Relaxed point defects in Zn3WN4 (Pmn21)

Each is one defect in a periodic cell, named by the atoms that it adds and removes. Nearby atoms may have rearranged, and its site needn't be the most stable one. Unless it was free, the lattice is the bulk crystal's, which may come from another functional.

V in place of one W atom (N80VW19Zn60, charge -1), relaxed in r2SCAN:
160
Lattice="-13.0286 0 0 -6.5143 -5.6347 10.6161 -6.5143 11.2695 5.308" pbc="T T T"
V -13.028 4.677 2.645
W -13.03 -0.961 2.657
W -6.515 -0.957 2.659
Zn -9.777 -0.938 2.658
Zn -3.259 -0.938 2.658
Zn -14.629 1.926 2.657
Zn -11.429 1.926 2.657
Zn -8.138 1.878 2.657
Zn -4.885 1.879 2.654
Zn -9.823 4.677 2.663
W -6.513 4.678 2.655
Zn -3.204 4.676 2.664
N -13.028 0.804 3.268
N -6.512 0.814 3.274
N -14.533 3.815 3.252
N -11.523 3.816 3.252
N -8.061 3.801 3.266
N -4.966 3.8 3.268
N -13.03 6.395 3.256
N -6.514 6.45 3.274
N -9.78 0.967 3.449
N -3.248 0.966 3.449
N -16.289 6.599 3.453
N -9.768 6.6 3.452
Zn -14.64 3.777 5.245
Zn -11.417 3.778 5.246
Zn -14.669 -1.869 5.306
Zn -11.39 -1.869 5.31
Zn -8.153 -1.869 5.309
Zn -4.878 -1.869 5.314
Zn -13.028 0.95 5.301
Zn -6.516 0.941 5.313
W -16.284 0.96 5.311
W -9.772 0.961 5.31
Zn -8.161 3.768 5.297
Zn -4.869 3.766 5.3
Zn -13.03 6.544 5.253
W -16.286 6.591 5.312
W -9.773 6.592 5.312
Zn -6.519 6.578 5.308
Zn -17.905 9.393 5.311
Zn -14.66 9.386 5.305
Zn -11.393 9.386 5.303
Zn -8.15 9.394 5.311
N -16.284 -0.81 5.933
N -9.772 -0.809 5.933
N -14.741 1.848 5.922
N -11.315 1.849 5.921
N -8.226 1.847 5.926
N -4.803 1.844 5.926
N -16.277 4.82 5.925
N -9.779 4.821 5.925
N -17.835 7.474 5.93
N -14.735 7.468 5.925
N -11.324 7.469 5.924
N -8.227 7.476 5.933
N -16.28 10.45 5.929
N -9.775 10.451 5.929
N -13.03 -0.96 6.102
N -6.516 -0.964 6.111
N -13.03 4.668 6.124
N -6.516 4.67 6.1
N -19.542 10.306 6.102
N -13.027 10.305 6.105
Zn -17.922 -3.76 7.97
Zn -14.65 -3.769 7.962
Zn -11.41 -3.766 7.963
Zn -8.141 -3.761 7.97
W -13.027 -0.957 7.964
W -6.513 -0.959 7.977
Zn -16.284 -0.942 7.974
Zn -9.763 -0.94 7.974
Zn -17.925 1.868 7.964
Zn -14.651 1.879 7.953
Zn -11.405 1.88 7.951
Zn -8.132 1.869 7.964
W -19.543 4.678 7.963
Zn -16.278 4.69 7.955
W -13.029 4.678 7.977
Zn -9.775 4.69 7.956
Zn -17.927 7.506 7.958
Zn -14.645 7.503 7.952
Zn -11.418 7.504 7.952
Zn -8.14 7.506 7.962
N -17.996 -1.842 8.594
N -14.568 -1.846 8.582
N -11.482 -1.843 8.579
N -8.057 -1.844 8.595
N -13.027 0.813 8.579
N -6.514 0.811 8.593
N -17.997 3.796 8.576
N -14.577 3.792 8.588
N -11.48 3.793 8.587
N -8.059 3.796 8.58
N -19.546 6.447 8.585
N -13.031 6.452 8.593
N -21.092 9.427 8.583
N -17.998 9.425 8.586
N -14.575 9.428 8.582
N -11.486 9.427 8.585
N -16.282 0.965 8.751
N -9.774 0.967 8.751
N -16.287 6.598 8.758
N -9.778 6.598 8.759
Zn -19.541 -4.69 10.624
W -16.281 -4.682 10.618
Zn -13.027 -4.692 10.621
W -9.774 -4.682 10.617
Zn -14.669 -1.87 10.619
Zn -11.386 -1.867 10.616
Zn -13.024 0.944 10.618
W -16.281 0.959 10.618
W -9.775 0.96 10.618
Zn -21.183 3.755 10.615
Zn -17.91 3.754 10.611
Zn -14.669 3.759 10.615
Zn -11.394 3.762 10.614
Zn -19.543 6.573 10.621
W -16.287 6.593 10.62
Zn -13.029 6.577 10.622
W -9.773 6.594 10.621
Zn -17.943 -1.856 10.659
Zn -8.114 -1.854 10.661
Zn -19.545 0.895 10.664
N -17.823 -3.804 11.23
N -14.738 -3.793 11.237
N -11.316 -3.79 11.236
N -8.232 -3.804 11.23
N -16.28 -0.808 11.232
N -9.775 -0.806 11.233
N -21.262 1.843 11.234
N -17.824 1.841 11.231
N -14.734 1.844 11.237
N -11.32 1.847 11.238
N -16.289 4.824 11.235
N -9.773 4.825 11.237
N -21.254 7.477 11.236
N -17.832 7.477 11.236
N -14.743 7.477 11.24
N -11.316 7.477 11.241
N -19.542 -0.964 11.449
N -13.028 -0.962 11.406
N -19.545 4.667 11.407
N -13.032 4.672 11.415
Zn -21.125 1.823 13.276
Zn -17.963 1.82 13.274
Zn -14.653 1.869 13.268
Zn -11.403 1.868 13.269
Zn -22.797 4.679 13.273
W -19.544 4.668 13.272
Zn -16.295 4.679 13.271
W -13.031 4.676 13.277
N -21.085 3.78 13.884
N -18.003 3.777 13.883
N -14.576 3.793 13.892
N -11.486 3.791 13.892
N -19.544 6.44 13.894
N -13.031 6.446 13.893
N -22.8 6.589 14.061
N -16.289 6.589 14.061

V in place of one W atom (N80VW19Zn60, charge +1), loosely relaxed in r2SCAN:
160
Lattice="-13.0286 0 0 -6.5143 -5.6347 10.6161 -6.5143 11.2695 5.308" pbc="T T T"
V -13.021 4.887 2.512
Zn -9.482 4.897 2.526
Zn -3.544 4.899 2.526
W -13.029 -1.045 2.648
Zn -9.784 -0.937 2.667
W -6.514 -0.942 2.661
Zn -3.251 -0.936 2.668
Zn -14.563 1.822 2.655
Zn -11.491 1.819 2.656
Zn -8.154 1.85 2.654
Zn -4.873 1.853 2.654
W -6.514 4.671 2.672
N -13.027 6.512 3.244
N -13.029 0.682 3.306
N -6.513 0.832 3.277
N -8.066 3.781 3.287
N -4.961 3.783 3.287
N -6.513 6.446 3.262
N -9.816 0.995 3.443
N -3.212 0.998 3.442
N -16.247 6.613 3.417
N -9.811 6.61 3.416
N -13.783 3.514 3.484
N -12.265 3.511 3.487
Zn -14.67 -1.878 5.303
Zn -11.388 -1.878 5.308
Zn -8.155 -1.866 5.308
Zn -4.877 -1.866 5.311
Zn -13.031 0.919 5.323
Zn -6.516 0.942 5.313
W -16.267 0.971 5.31
W -9.791 0.97 5.312
Zn -8.169 3.756 5.327
Zn -4.862 3.756 5.326
W -16.264 6.576 5.297
Zn -13.029 6.582 5.269
W -9.794 6.575 5.296
Zn -6.518 6.575 5.309
Zn -17.896 9.39 5.316
Zn -14.664 9.41 5.313
Zn -11.39 9.409 5.312
Zn -8.162 9.389 5.317
Zn -14.58 3.764 5.354
Zn -11.474 3.764 5.359
N -16.281 -0.801 5.922
N -9.776 -0.802 5.925
N -8.235 1.84 5.918
N -4.795 1.84 5.916
N -16.239 4.799 5.894
N -9.817 4.799 5.899
N -17.808 7.447 5.908
N -8.252 7.447 5.91
N -14.744 7.48 5.925
N -11.313 7.479 5.924
N -16.286 10.467 5.937
N -9.77 10.469 5.938
N -14.73 1.839 5.953
N -11.329 1.836 5.953
N -13.03 -0.979 6.112
N -6.516 -0.96 6.106
N -6.516 4.669 6.076
N -19.544 10.281 6.087
N -13.027 10.313 6.106
N -13.028 4.747 6.173
Zn -17.92 1.885 7.942
Zn -8.137 1.883 7.944
W -19.542 4.678 7.944
Zn -14.659 -3.762 7.959
Zn -11.403 -3.761 7.961
Zn -17.925 -3.745 7.971
Zn -8.138 -3.744 7.972
W -13.029 -0.96 7.971
Zn -16.288 -0.94 7.957
Zn -9.767 -0.94 7.961
W -6.514 -0.945 7.967
Zn -14.636 1.884 7.976
Zn -11.423 1.882 7.976
Zn -16.269 4.692 7.955
W -13.029 4.705 8.02
Zn -9.786 4.687 7.96
Zn -17.908 7.477 7.953
Zn -14.642 7.522 7.97
Zn -11.417 7.519 7.968
Zn -8.152 7.477 7.955
N -17.997 -1.825 8.59
N -14.578 -1.84 8.583
N -11.479 -1.839 8.584
N -8.058 -1.825 8.592
N -13.03 0.808 8.592
N -6.514 0.836 8.554
N -17.993 3.804 8.561
N -14.578 3.797 8.601
N -11.481 3.796 8.603
N -8.062 3.803 8.563
N -19.543 6.44 8.571
N -13.03 6.477 8.625
N -21.108 9.38 8.581
N -17.98 9.379 8.584
N -14.575 9.446 8.583
N -11.484 9.443 8.585
N -16.295 -4.655 8.781
N -9.766 -4.654 8.781
N -16.285 0.974 8.751
N -9.773 0.975 8.752
N -16.272 6.589 8.753
N -9.787 6.587 8.753
Zn -19.541 -4.711 10.625
W -16.296 -4.666 10.639
Zn -13.027 -4.687 10.624
W -9.76 -4.665 10.639
Zn -17.946 -1.875 10.628
Zn -14.665 -1.886 10.593
Zn -11.389 -1.883 10.595
Zn -8.106 -1.874 10.631
Zn -13.025 0.947 10.617
Zn -19.542 0.987 10.58
W -16.289 0.977 10.602
W -9.766 0.978 10.604
Zn -21.18 3.801 10.596
Zn -17.902 3.801 10.594
Zn -14.669 3.774 10.623
Zn -11.392 3.777 10.627
Zn -19.54 6.588 10.611
W -16.279 6.597 10.619
Zn -13.028 6.595 10.649
W -9.777 6.596 10.619
N -14.742 -3.786 11.245
N -11.313 -3.784 11.245
N -16.307 -0.819 11.223
N -9.745 -0.818 11.224
N -14.743 1.84 11.234
N -11.311 1.842 11.236
N -21.263 1.878 11.207
N -17.82 1.878 11.204
N -16.281 4.832 11.248
N -9.775 4.832 11.248
N -21.257 7.473 11.235
N -17.827 7.473 11.237
N -14.746 7.488 11.25
N -11.31 7.487 11.25
N -17.848 -3.78 11.264
N -8.207 -3.78 11.264
N -13.029 -0.963 11.433
N -19.54 -0.881 11.364
N -19.542 4.685 11.408
N -13.031 4.677 11.429
Zn -21.14 1.93 13.236
Zn -17.943 1.931 13.233
Zn -14.643 1.914 13.263
Zn -11.412 1.917 13.264
Zn -22.801 4.719 13.282
W -19.543 4.702 13.273
Zn -16.285 4.719 13.281
W -13.03 4.686 13.288
N -21.089 3.827 13.896
N -17.995 3.826 13.896
N -14.58 3.801 13.901
N -11.479 3.803 13.901
N -19.544 6.468 13.897
N -13.031 6.456 13.897

V in place of one W atom (N80VW19Zn60, atomic moments summing to 0.8 μB), relaxed in r2SCAN:
160
Lattice="-13.0286 0 0 -6.5143 -5.6347 10.6161 -6.5143 11.2695 5.308" pbc="T T T"
V -13.03 4.674 2.633
W -13.03 -0.954 2.661
W -6.515 -0.956 2.661
Zn -9.778 -0.937 2.66
Zn -3.26 -0.938 2.66
Zn -14.636 1.919 2.654
Zn -11.422 1.92 2.655
Zn -8.136 1.872 2.657
Zn -4.886 1.874 2.656
Zn -9.816 4.677 2.655
W -6.513 4.678 2.657
Zn -3.211 4.675 2.655
N -13.028 0.82 3.273
N -6.511 0.814 3.278
N -14.528 3.823 3.254
N -11.529 3.826 3.255
N -8.062 3.8 3.264
N -4.964 3.799 3.267
N -13.027 6.402 3.254
N -6.512 6.454 3.274
N -9.78 0.97 3.448
N -3.247 0.969 3.448
N -16.279 6.596 3.445
N -9.776 6.598 3.444
Zn -14.668 -1.87 5.307
Zn -11.391 -1.871 5.312
Zn -8.153 -1.872 5.309
Zn -4.877 -1.871 5.314
Zn -13.029 0.947 5.307
Zn -6.515 0.94 5.315
W -16.283 0.96 5.311
W -9.773 0.961 5.31
Zn -14.636 3.768 5.254
Zn -11.42 3.769 5.254
Zn -8.155 3.763 5.296
Zn -4.872 3.761 5.301
Zn -13.028 6.544 5.256
W -16.282 6.589 5.307
W -9.776 6.589 5.307
Zn -6.518 6.58 5.309
Zn -17.907 9.394 5.312
Zn -14.659 9.39 5.309
Zn -11.394 9.391 5.308
Zn -8.149 9.396 5.312
N -16.283 -0.81 5.932
N -9.773 -0.809 5.932
N -14.741 1.848 5.925
N -11.316 1.849 5.924
N -8.227 1.846 5.928
N -4.801 1.843 5.928
N -16.275 4.815 5.917
N -9.781 4.815 5.917
N -17.828 7.47 5.93
N -14.734 7.467 5.923
N -11.324 7.467 5.923
N -8.232 7.472 5.931
N -16.282 10.45 5.931
N -9.774 10.451 5.932
N -13.03 -0.961 6.103
N -6.516 -0.966 6.11
N -13.029 4.67 6.119
N -6.515 4.671 6.097
N -19.543 10.306 6.107
N -13.027 10.306 6.106
Zn -17.921 -3.763 7.966
Zn -14.652 -3.768 7.96
Zn -11.409 -3.766 7.962
Zn -8.141 -3.764 7.966
W -13.027 -0.957 7.966
W -6.513 -0.961 7.974
Zn -16.284 -0.946 7.97
Zn -9.764 -0.945 7.97
Zn -17.924 1.867 7.962
Zn -14.65 1.877 7.954
Zn -11.405 1.878 7.954
Zn -8.131 1.868 7.962
W -19.544 4.678 7.959
Zn -16.279 4.689 7.952
W -13.029 4.678 7.974
Zn -9.776 4.688 7.952
Zn -17.926 7.508 7.961
Zn -14.648 7.505 7.955
Zn -11.417 7.506 7.954
Zn -8.142 7.508 7.963
N -17.997 -1.845 8.591
N -14.569 -1.846 8.582
N -11.482 -1.843 8.581
N -8.056 -1.847 8.592
N -13.027 0.814 8.581
N -6.513 0.81 8.591
N -17.998 3.795 8.575
N -14.575 3.792 8.586
N -11.482 3.793 8.586
N -8.059 3.794 8.578
N -19.547 6.448 8.582
N -13.031 6.453 8.589
N -21.089 9.43 8.583
N -18.002 9.428 8.587
N -14.576 9.429 8.583
N -11.486 9.427 8.587
N -16.283 0.963 8.755
N -9.772 0.964 8.754
N -16.287 6.595 8.756
N -9.778 6.594 8.756
Zn -19.541 -4.693 10.623
W -16.281 -4.683 10.62
Zn -13.026 -4.693 10.621
W -9.774 -4.683 10.62
Zn -17.944 -1.864 10.647
Zn -14.663 -1.874 10.615
Zn -11.39 -1.873 10.612
Zn -8.111 -1.863 10.649
Zn -19.543 0.896 10.65
Zn -13.023 0.944 10.617
W -16.283 0.954 10.618
W -9.771 0.955 10.618
Zn -21.18 3.759 10.611
Zn -17.912 3.759 10.608
Zn -14.668 3.76 10.614
Zn -11.395 3.762 10.614
Zn -19.542 6.575 10.62
W -16.287 6.59 10.618
Zn -13.029 6.576 10.621
W -9.773 6.59 10.618
N -17.822 -3.801 11.237
N -14.739 -3.794 11.24
N -11.315 -3.791 11.239
N -8.231 -3.802 11.236
N -16.285 -0.817 11.233
N -9.77 -0.816 11.233
N -21.257 1.841 11.232
N -17.827 1.84 11.23
N -14.738 1.839 11.236
N -11.314 1.842 11.237
N -16.291 4.819 11.237
N -9.772 4.82 11.239
N -21.256 7.475 11.234
N -17.831 7.476 11.237
N -14.744 7.475 11.239
N -11.314 7.474 11.24
N -19.542 -0.967 11.444
N -13.027 -0.963 11.409
N -19.545 4.669 11.411
N -13.032 4.67 11.416
Zn -21.134 1.841 13.263
Zn -17.951 1.841 13.262
Zn -14.655 1.871 13.266
Zn -11.397 1.87 13.268
Zn -22.799 4.681 13.274
W -19.544 4.669 13.274
Zn -16.293 4.681 13.273
W -13.031 4.675 13.277
N -21.084 3.777 13.891
N -18.005 3.776 13.89
N -14.575 3.79 13.894
N -11.486 3.789 13.895
N -19.544 6.44 13.894
N -13.03 6.445 13.895
N -22.799 6.588 14.065
N -16.29 6.588 14.065

Sn in place of one W atom (N32SnW7Zn24, atomic moments summing to 1.6 μB), loosely relaxed in r2SCAN:
64
Lattice="6.5143 5.6347 -5.308 6.5143 -5.6347 -5.308 -6.5143 5.6347 -5.308" pbc="T T T"
W 6.513 4.69 -13.281
N 4.97 3.818 -12.646
N 8.057 3.813 -12.645
N 3.239 6.57 -12.468
Zn -0.003 0.948 -10.609
W 3.253 0.955 -10.611
Zn 6.509 0.952 -10.623
W 9.77 0.956 -10.612
Zn 1.633 3.757 -10.641
Zn 4.876 3.764 -10.619
Zn 8.151 3.765 -10.619
W 3.253 6.575 -10.607
Zn 1.639 9.401 -10.622
N 1.711 1.835 -9.996
N 4.786 1.849 -9.988
N 8.235 1.85 -9.988
N 0.003 4.674 -10.021
N 3.255 4.808 -9.991
N 1.713 7.481 -10.001
N 6.514 4.672 -9.832
N -0.001 10.313 -9.838
W 6.516 -0.955 -7.988
Zn 3.261 -0.947 -7.955
Zn 9.767 -0.947 -7.96
Zn 4.886 1.869 -7.957
Zn 8.141 1.869 -7.956
Sn -0.004 4.664 -7.965
Zn 3.255 4.667 -7.953
W 6.513 4.68 -7.963
Zn -1.61 7.532 -7.971
Zn 1.609 7.527 -7.971
Zn -1.64 1.882 -7.94
Zn 1.638 1.878 -7.943
Zn -3.254 4.668 -7.949
N 4.973 -1.85 -7.365
N 8.057 -1.849 -7.378
N 0 0.811 -7.352
N 6.514 0.813 -7.381
N -1.669 3.727 -7.293
N 1.669 3.724 -7.303
N 4.987 3.791 -7.34
N 8.041 3.79 -7.34
N -0.002 6.604 -7.3
N 3.275 0.935 -7.159
N -3.251 6.604 -7.175
N 3.25 6.603 -7.176
Zn 4.876 -1.875 -5.322
Zn -0.002 0.946 -5.318
W 3.263 0.943 -5.299
Zn 6.514 0.924 -5.333
Zn -1.646 3.753 -5.324
Zn 1.641 3.753 -5.328
Zn 4.874 3.766 -5.315
N 4.796 -3.798 -4.686
N 3.255 -0.825 -4.678
N -1.718 1.821 -4.679
N 1.714 1.822 -4.685
N 4.799 1.849 -4.692
N -3.265 4.825 -4.672
N 3.26 4.825 -4.679
N 0.001 4.675 -4.543
Zn -1.62 1.864 -2.66
Zn 1.621 1.862 -2.664
N -0.001 0.815 -2.023

Sn in place of one W atom (N80SnW19Zn60, charge -2), loosely relaxed in r2SCAN:
160
Lattice="-13.0286 0 0 -6.5143 -5.6347 10.6161 -6.5143 11.2695 5.308" pbc="T T T"
W -13.027 -0.968 2.648
Zn -9.771 -0.959 2.648
Zn -3.258 -0.958 2.648
Sn -13.028 4.683 2.631
W -6.513 -0.963 2.656
Zn -14.657 1.891 2.656
Zn -11.394 1.889 2.657
Zn -8.139 1.868 2.658
Zn -4.88 1.868 2.657
Zn -9.792 4.665 2.657
W -6.513 4.677 2.651
Zn -3.238 4.668 2.658
N -13.027 0.788 3.265
N -6.511 0.804 3.273
N -14.694 3.718 3.31
N -11.363 3.718 3.31
N -8.041 3.786 3.271
N -4.986 3.785 3.273
N -6.513 6.45 3.274
N -13.029 6.599 3.318
N -9.758 0.922 3.451
N -3.265 0.922 3.452
N -16.301 6.608 3.454
N -9.756 6.61 3.452
Zn -14.669 -1.867 5.299
Zn -11.389 -1.867 5.304
Zn -8.148 -1.871 5.308
Zn -4.88 -1.87 5.311
W -16.286 0.946 5.311
W -9.768 0.947 5.309
Zn -6.514 0.944 5.311
Zn -13.027 0.953 5.295
Zn -14.668 3.756 5.263
Zn -11.387 3.755 5.264
Zn -8.164 3.767 5.296
Zn -4.865 3.765 5.3
W -16.292 6.594 5.313
Zn -13.028 6.588 5.27
W -9.766 6.595 5.311
Zn -6.517 6.577 5.302
Zn -17.904 9.393 5.304
Zn -14.66 9.383 5.298
Zn -11.392 9.384 5.297
Zn -8.149 9.394 5.305
N -16.287 -0.824 5.933
N -9.768 -0.823 5.932
N -14.743 1.82 5.935
N -11.311 1.819 5.934
N -8.227 1.844 5.92
N -4.8 1.842 5.92
N -16.295 4.831 5.945
N -9.761 4.832 5.945
N -17.843 7.479 5.93
N -14.757 7.481 5.947
N -11.3 7.482 5.946
N -8.217 7.481 5.93
N -16.281 10.446 5.922
N -9.773 10.448 5.922
N -13.03 -0.964 6.096
N -6.514 -0.962 6.093
N -13.028 4.668 6.108
N -6.516 4.669 6.1
N -19.541 10.304 6.091
N -13.027 10.303 6.1
Zn -17.924 -3.762 7.958
Zn -14.654 -3.763 7.959
Zn -11.408 -3.762 7.96
Zn -8.138 -3.763 7.955
W -13.028 -0.958 7.96
W -6.513 -0.959 7.961
Zn -16.283 -0.939 7.969
Zn -9.769 -0.938 7.968
Zn -17.92 1.873 7.952
Zn -14.647 1.873 7.954
Zn -11.407 1.873 7.952
Zn -8.135 1.873 7.952
W -19.543 4.675 7.962
Zn -16.281 4.689 7.96
W -13.028 4.674 7.958
Zn -9.773 4.69 7.96
Zn -17.928 7.502 7.952
Zn -14.648 7.499 7.958
Zn -11.415 7.501 7.957
Zn -8.136 7.501 7.952
N -17.986 -1.848 8.542
N -8.068 -1.849 8.542
N -6.514 0.822 8.543
N -14.568 -1.844 8.578
N -11.485 -1.843 8.575
N -13.027 0.809 8.583
N -17.998 3.796 8.578
N -14.574 3.791 8.582
N -11.481 3.791 8.58
N -8.059 3.795 8.58
N -19.545 6.445 8.584
N -13.03 6.445 8.585
N -21.089 9.417 8.578
N -17.996 9.417 8.58
N -14.569 9.42 8.582
N -11.486 9.42 8.584
N -16.282 0.967 8.744
N -9.773 0.967 8.744
N -16.291 6.596 8.756
N -9.771 6.597 8.757
Zn -19.542 -4.688 10.618
W -16.281 -4.686 10.611
Zn -13.026 -4.69 10.621
W -9.774 -4.685 10.61
Zn -17.92 -1.867 10.609
Zn -14.665 -1.874 10.615
Zn -11.389 -1.872 10.612
Zn -8.134 -1.866 10.609
Zn -19.541 0.905 10.619
Zn -13.024 0.939 10.622
W -16.28 0.963 10.613
W -9.774 0.964 10.613
Zn -21.182 3.761 10.614
Zn -17.913 3.761 10.611
Zn -14.668 3.76 10.609
Zn -11.397 3.76 10.607
Zn -19.542 6.583 10.617
W -16.287 6.594 10.618
Zn -13.027 6.577 10.613
W -9.772 6.594 10.618
N -17.82 -3.821 11.221
N -14.74 -3.796 11.238
N -11.314 -3.794 11.237
N -8.234 -3.82 11.22
N -19.541 -0.971 11.209
N -16.264 -0.804 11.22
N -9.79 -0.803 11.22
N -14.73 1.848 11.231
N -21.269 1.857 11.222
N -17.814 1.857 11.221
N -11.323 1.85 11.232
N -16.285 4.825 11.232
N -9.778 4.825 11.233
N -21.256 7.48 11.233
N -17.83 7.48 11.235
N -14.739 7.473 11.227
N -11.318 7.473 11.23
N -13.027 -0.969 11.4
N -19.546 4.684 11.401
N -13.032 4.675 11.404
Zn -21.136 1.871 13.276
Zn -17.951 1.868 13.274
Zn -14.648 1.869 13.262
Zn -11.406 1.868 13.263
Zn -22.808 4.691 13.266
W -19.545 4.691 13.268
Zn -16.288 4.69 13.266
W -13.031 4.679 13.268
N -21.095 3.83 13.886
N -17.997 3.827 13.887
N -14.574 3.797 13.886
N -11.489 3.795 13.886
N -13.03 6.447 13.885
N -19.545 6.462 13.891
N -22.803 6.596 14.052
N -16.286 6.596 14.051

Ti in place of one W atom (N32TiW7Zn24, charge +2), loosely relaxed in r2SCAN:
64
Lattice="6.5143 5.6347 -5.308 6.5143 -5.6347 -5.308 -6.5143 5.6347 -5.308" pbc="T T T"
W 6.514 4.672 -13.276
N 4.959 3.806 -12.627
N 8.069 3.806 -12.628
N 3.259 6.557 -12.496
Zn 1.891 3.611 -10.799
Zn 1.61 9.441 -10.672
W 3.268 0.93 -10.632
W 9.76 0.93 -10.633
Zn 4.875 3.785 -10.603
Zn 8.153 3.785 -10.603
W 3.24 6.556 -10.642
Zn 6.514 1.043 -10.275
N 1.735 7.528 -10.072
N 1.714 1.822 -10.036
N 4.778 1.857 -9.985
N 8.25 1.857 -9.985
N 3.182 4.794 -9.983
N 6.514 4.667 -9.856
N 0 10.317 -9.83
N 0 5.591 -8.753
W 6.513 -0.995 -8.08
Zn -1.781 7.653 -8.076
Zn 1.779 7.652 -8.076
Zn 3.241 -0.929 -7.979
Zn 9.787 -0.929 -7.979
Zn -1.605 1.865 -7.993
Zn 1.605 1.866 -7.991
W 6.514 4.668 -7.99
Zn 4.857 1.879 -7.928
Zn 8.171 1.879 -7.928
Zn -3.187 4.623 -7.95
Zn 3.187 4.624 -7.95
N -0.001 6.466 -7.823
N 4.993 -1.874 -7.424
N 8.034 -1.873 -7.425
N 6.514 0.725 -7.364
N 0 0.786 -7.364
N 4.976 3.789 -7.374
N 8.053 3.79 -7.374
N -1.611 3.668 -7.272
N 1.612 3.668 -7.271
N 3.255 0.922 -7.187
N -3.201 6.572 -7.192
N 3.201 6.572 -7.193
Ti 0 4.547 -7.052
Zn 4.623 -2.024 -5.491
Zn 4.904 3.806 -5.364
Zn 6.515 -4.707 -5.324
Zn 0 0.929 -5.344
W 3.272 0.921 -5.333
Zn 6.513 1.05 -5.325
Zn -1.795 3.638 -5.269
Zn 1.794 3.638 -5.269
N 4.778 1.893 -4.764
N 4.801 -3.813 -4.729
N 3.33 -0.841 -4.675
N -1.726 1.754 -4.676
N 1.724 1.754 -4.675
N 0 4.673 -4.713
N -3.278 4.82 -4.679
N 3.278 4.82 -4.679
Zn -1.618 1.787 -2.671
Zn 1.617 1.787 -2.67
N -0.001 0.794 -2.033

Ti in place of one W atom (N32TiW7Zn24, charge +4), loosely relaxed in r2SCAN:
64
Lattice="6.5143 5.6347 -5.308 6.5143 -5.6347 -5.308 -6.5143 5.6347 -5.308" pbc="T T T"
W 6.514 4.668 -13.251
Zn 3.274 4.754 -13.246
N 4.953 3.812 -12.598
N 8.074 3.812 -12.598
N 3.291 6.589 -12.46
Zn 1.862 3.619 -10.781
Zn 0 0.933 -10.579
W 3.264 0.942 -10.608
W 9.765 0.945 -10.608
Zn 4.881 3.81 -10.579
Zn 8.148 3.811 -10.578
W 3.234 6.561 -10.611
Zn 1.634 9.489 -10.635
Zn 6.514 1.113 -10.03
N 1.717 1.831 -10.008
N 4.761 1.886 -9.975
N 8.267 1.887 -9.974
N 3.164 4.796 -9.961
N 1.7 7.52 -10.04
N 6.514 4.68 -9.806
N 0 10.308 -9.796
N -0.003 4.739 -9.338
N -0.002 5.764 -8.859
W 6.513 -0.99 -8.088
Zn -1.949 7.741 -8.096
Zn 1.948 7.74 -8.095
Zn -1.57 1.896 -7.969
Zn 1.569 1.897 -7.97
Zn 3.239 -0.881 -7.937
Zn 4.76 1.928 -7.946
Zn 8.268 1.927 -7.946
Zn -3.18 4.632 -7.93
Zn 3.179 4.633 -7.931
W 6.514 4.662 -7.941
N 6.514 0.783 -7.487
N 5 -1.849 -7.408
N 8.027 -1.848 -7.41
N 0 0.791 -7.34
N 4.954 3.8 -7.332
N 8.074 3.8 -7.332
N 3.223 0.955 -7.152
N -1.522 3.715 -7.22
N 1.521 3.718 -7.222
N -3.191 6.559 -7.175
N 3.191 6.56 -7.174
Ti -0.001 4.636 -6.853
Zn 6.514 1.464 -5.617
Zn 4.653 -2.016 -5.47
Zn -0.001 0.927 -5.32
W 3.278 0.926 -5.304
Zn 4.88 3.855 -5.327
Zn -1.81 3.623 -5.197
Zn 1.81 3.623 -5.199
N 4.799 -3.804 -4.7
N 3.35 -0.839 -4.652
N 4.813 1.885 -4.733
N -0.001 4.683 -4.726
N -1.736 1.746 -4.636
N 1.735 1.747 -4.636
N -3.264 4.835 -4.641
N 3.264 4.836 -4.642
Zn -1.603 1.781 -2.63
Zn 1.605 1.781 -2.631
N 0.001 0.787 -1.99

Ti in place of one W atom (N32TiW7Zn24, charge +1, atomic moments summing to 0.7 μB), loosely relaxed in r2SCAN:
64
Lattice="6.5143 5.6347 -5.308 6.5143 -5.6347 -5.308 -6.5143 5.6347 -5.308" pbc="T T T"
W 6.514 4.656 -13.282
N 4.956 3.794 -12.642
N 8.071 3.795 -12.643
N 3.253 6.557 -12.496
Zn 1.878 3.634 -10.768
Zn 1.62 9.436 -10.669
W 3.261 0.934 -10.628
W 9.766 0.934 -10.629
Zn 4.876 3.782 -10.617
Zn 8.151 3.782 -10.617
Zn -0.001 6.643 -10.585
W 3.247 6.569 -10.639
Zn 6.514 1.031 -10.363
N 1.759 7.538 -10.07
N 1.708 1.832 -10.022
N 4.786 1.854 -9.995
N 8.242 1.854 -9.995
N 3.205 4.8 -9.982
N 6.514 4.663 -9.857
N 0 10.316 -9.839
N 0.001 5.571 -8.854
W 6.513 -0.979 -8.06
Zn 3.238 -0.94 -7.976
Zn 9.79 -0.94 -7.977
Zn -1.605 1.861 -7.975
Zn 1.605 1.861 -7.974
Zn -3.183 4.632 -7.951
Zn 3.183 4.632 -7.951
W 6.514 4.671 -7.989
Zn -1.694 7.571 -8.033
Zn 1.694 7.57 -8.033
Zn 4.864 1.875 -7.933
Zn 8.164 1.876 -7.933
N 0 6.489 -7.817
N 4.996 -1.867 -7.402
N 8.031 -1.866 -7.403
N 0 0.772 -7.363
N 4.979 3.789 -7.375
N 8.05 3.789 -7.376
N 6.514 0.737 -7.338
N -1.624 3.665 -7.269
N 1.624 3.665 -7.27
N 3.261 0.922 -7.188
Ti 0 4.569 -7.177
N -3.234 6.574 -7.18
N 3.234 6.574 -7.18
Zn 4.635 -2.002 -5.459
Zn 4.894 3.801 -5.36
Zn 6.514 -4.704 -5.323
Zn 0 0.929 -5.343
W 3.265 0.934 -5.33
Zn -1.761 3.658 -5.281
Zn 1.76 3.658 -5.28
N 4.754 1.903 -4.763
N 4.806 -3.804 -4.715
N 3.308 -0.835 -4.674
N -1.714 1.769 -4.676
N 1.713 1.77 -4.675
N 0 4.683 -4.685
N -3.272 4.824 -4.677
N 3.272 4.824 -4.677
Zn -1.618 1.8 -2.673
Zn 1.618 1.8 -2.672
N 0 0.796 -2.033
